Relaxed crystal structures

Li2InAlTe4 (C2), relaxed in r2SCAN+rVV10:
{"group": "C2", "cell": {"a": 13.746, "b": 6.397, "c": 12.826, "beta": 117.67}, "sites": [["Li", "4c", 0.1303, 0.0038, 0.1965], ["Li", "4c", 0.1202, 0, 0.6794], ["In", "4c", 0.8775, 0.4949, 0.0659], ["Al", "4c", 0.873, 0.5079, 0.5591], ["Te", "2a", 0, 0.2288, 0], ["Te", "2b", 0, 0.2801, 0.5], ["Te", "4c", 0.0077, 0.7466, 0.2603], ["Te", "4c", 0.2493, 0.2598, 0.3852], ["Te", "4c", 0.2509, 0.2424, 0.8696]]}
